Relaxed surfaces of Gd2ZrO5 (Pnma)

Miller indices refer to the conventional cell with roughly a = 10.7 Å, b = 3.9 Å, c = 11.6 Å. A slab's termination, or an adsorbate's site, needn't be the most stable one. Unless it was free, the lattice is the bulk crystal's, which may come from another functional.

A (010) slab (24 Gd, 60 O and 12 Zr atoms), relaxed in r2SCAN with the first 32 atoms held:
96
Lattice="10.7632 0 0 0 11.631 0 0 0 24.8337" pbc="T T F"
Gd 3.979 0.711 11.471
Zr 9.004 1.275 11.471
O 0.135 1.749 11.471
O 2.739 2.722 11.471
O 8.121 3.094 11.471
O 5.517 4.067 11.471
Zr 3.622 4.541 11.471
Gd 9.36 5.105 11.471
O 2.867 6.443 11.471
O 0.01 7.035 11.471
O 7.942 7.071 11.471
Gd 4.024 8.46 11.471
Gd 9.405 8.987 11.471
O 2.56 10.376 11.471
O 5.392 10.412 11.471
O 8.249 11.004 11.471
O 2.515 0.627 13.362
O 5.371 1.219 13.362
O 8.203 1.255 13.362
Gd 1.358 2.645 13.362
Gd 6.739 3.171 13.362
O 2.822 4.56 13.362
O 10.753 4.596 13.362
O 7.896 5.188 13.362
Gd 1.403 6.526 13.362
Zr 7.141 7.09 13.362
O 5.247 7.564 13.362
O 2.642 8.537 13.362
O 8.024 8.909 13.362
O 10.628 9.882 13.362
Zr 1.76 10.357 13.362
Gd 6.785 10.92 13.362
O 3.679 2.854 7.281
O 9.061 2.962 7.281
O 3.318 6.526 7.304
O 8.699 10.92 7.304
O 7.937 6.977 7.661
O 2.556 10.47 7.661
Gd 4.046 0.688 7.883
Zr 9.32 1.071 7.861
Zr 3.938 4.745 7.861
Gd 9.427 5.128 7.883
Gd 3.97 8.631 7.879
Gd 9.351 8.815 7.879
O 10.696 6.983 7.987
O 5.314 10.463 7.987
O 0.324 0.849 8.631
O 5.706 4.966 8.631
Zr 7.044 6.922 9.431
Zr 1.662 10.525 9.431
O 8.183 1.238 9.515
O 2.801 4.578 9.515
O 2.707 0.713 9.607
O 5.42 1.271 9.645
O 0.038 4.545 9.645
O 8.088 5.102 9.607
Gd 1.352 6.604 9.632
O 5.238 7.771 9.611
O 2.566 8.605 9.558
O 7.948 8.842 9.558
O 10.62 9.676 9.611
Gd 6.734 10.842 9.632
Gd 1.328 2.606 9.694
Gd 6.709 3.209 9.694
Gd 4.054 8.422 15.14
Gd 9.436 9.025 15.14
Gd 4.029 0.788 15.203
O 0.144 1.954 15.223
O 5.526 3.862 15.223
Gd 9.41 5.027 15.203
O 2.676 6.529 15.227
O 10.726 7.086 15.189
O 5.344 10.36 15.189
O 8.057 10.918 15.227
O 2.816 2.789 15.275
O 8.197 3.026 15.275
O 7.962 7.054 15.319
O 2.581 10.393 15.319
Zr 9.101 1.106 15.402
Zr 3.719 4.709 15.402
O 5.058 6.666 16.204
O 10.439 10.781 16.204
O 5.45 1.168 16.846
O 0.068 4.647 16.846
Gd 1.413 2.815 16.954
Gd 6.794 3 16.954
Gd 1.336 6.503 16.95
Zr 6.826 6.887 16.972
Zr 1.444 10.56 16.972
Gd 6.718 10.943 16.95
O 8.208 1.161 17.172
O 2.827 4.654 17.172
O 2.067 0.71 17.526
O 7.449 5.105 17.526
O 1.704 8.669 17.553
O 7.086 8.778 17.553
